Relaxed crystal structures

Al2SnTe4 (P4/n), relaxed in r2SCAN+rVV10:
{"group": "P4/n", "origin": 2, "cell": {"a": 8.12, "c": 6.75}, "sites": [["Al", "2a", 0.25, 0.75, 0], ["Al", "2b", 0.25, 0.75, 0.5], ["Sn", "2c", 0.25, 0.25, 0.0728], ["Te", "8g", 0.0709, 0.5758, 0.7513]]}

Al2SnTe4 (I4), relaxed in r2SCAN+rVV10:
{"group": "I4", "cell": {"a": 8.144, "c": 6.765}, "sites": [["Sn", "2a", 0, 0, 0.073], ["Al", "4b", 0, 0.5, -0.0219], ["Te", "8c", 0.1737, 0.678, 0.2276]]}

Al2SnTe4 (C2/c), relaxed in r2SCAN+rVV10:
{"group": "C2/c", "cell": {"a": 11.499, "b": 6.766, "c": 11.514, "beta": 91.02}, "sites": [["Sn", "4e", 0, 0.0767, 0.25], ["Al", "8f", 0.2566, -0.0001, -0.0026], ["Te", "8f", 0.0743, 0.2399, 0.0009], ["Te", "8f", 0.2446, 0.2542, 0.3242]]}

Al2SnTe4 (C2/c), relaxed in r2SCAN:
{"group": "C2/c", "cell": {"a": 11.67, "b": 6.796, "c": 11.703, "beta": 90.94}, "sites": [["Sn", "4e", 0, 0.0815, 0.25], ["Al", "8f", 0.2562, -0.0002, -0.0028], ["Te", "8f", 0.0773, 0.2395, 0.005], ["Te", "8f", 0.2414, 0.2542, 0.3271]]}

Tl2SiTe3 (P-1), relaxed in r2SCAN+rVV10:
{"group": "P-1", "cell": {"a": 7.904, "b": 7.267, "c": 9.856, "alpha": 83.49, "beta": 119.78, "gamma": 122.28}, "sites": [["Tl", "2i", 0.6201, 0.8442, 0.1637], ["Tl", "2i", 0.2216, 0.5611, 0.3943], ["Si", "2i", 0.2415, 0.1255, 0.188], ["Te", "2i", 0.9588, 0.236, -0.0032], ["Te", "2i", 0.6421, 0.3938, 0.2374], ["Te", "2i", 0.2029, 0.0511, 0.4257]]}

Tl2Si2Te5 (C2/c), relaxed in r2SCAN+rVV10:
{"group": "C2/c", "cell": {"a": 13.921, "b": 7, "c": 12.673, "beta": 91.78}, "sites": [["Tl", "8f", 0.7873, 0.4719, 0.103], ["Si", "8f", 0.941, 0.0454, 0.1096], ["Te", "8f", 0.7802, 0.9281, 0.1523], ["Te", "8f", 0.0587, 0.779, 0.0689], ["Te", "4e", 0, 0.2836, 0.25]]}

In2SnTe4 (C2/c), relaxed in r2SCAN+rVV10:
{"group": "C2/c", "cell": {"a": 11.497, "b": 7.24, "c": 11.578, "beta": 91.15}, "sites": [["Sn", "4e", 0, 0.0862, 0.25], ["In", "8f", 0.2611, -0.0006, -0.0045], ["Te", "8f", 0.0625, 0.2343, 0.0005], ["Te", "8f", 0.2432, 0.2567, 0.3124]]}

Tl2Al4Te9 (P-1), relaxed in r2SCAN+rVV10:
{"group": "P-1", "cell": {"a": 6.84, "b": 6.844, "c": 10.819, "alpha": 99.89, "beta": 99.92, "gamma": 75.87}, "sites": [["Tl", "2i", 0.3456, 0.3581, 0.3626], ["Al", "2i", 0.6312, 0.6273, 0.1268], ["Al", "2i", 0.8792, 0.8797, 0.3768], ["Te", "1a", 0, 0, 0], ["Te", "2i", 0.7568, 0.4029, 0.9183], ["Te", "2i", 0.3255, 0.9934, 0.8395], ["Te", "2i", 0.2594, 0.9089, 0.4174], ["Te", "2i", 0.8279, 0.503, 0.3369]]}

Tl2Al4Te9 (C2/m), relaxed in r2SCAN+rVV10:
{"group": "C2/m", "cell": {"a": 11.803, "b": 6.843, "c": 11.772, "beta": 90.28}, "sites": [["Tl", "4h", 0, 0.2544, 0.5], ["Al", "8j", 0.2608, 0.2495, 0.2437], ["Te", "2a", 0, 0, 0], ["Te", "4i", 0.0863, 0, 0.243], ["Te", "4i", 0.4282, 0, 0.2426], ["Te", "4i", 0.7531, 0, 0.0734], ["Te", "4i", 0.7519, 0, 0.415]]}

Tl2Al4Te9 (P4/m), relaxed in r2SCAN+rVV10:
{"group": "P4/m", "cell": {"a": 8.34, "c": 6.836}, "sites": [["Tl", "2h", 0.5, 0.5, 0.2565], ["Al", "4i", 0, 0.5, 0.2637], ["Te", "1a", 0, 0, 0], ["Te", "4j", 0.1611, 0.675, 0], ["Te", "4k", 0.1694, 0.3225, 0.5]]}
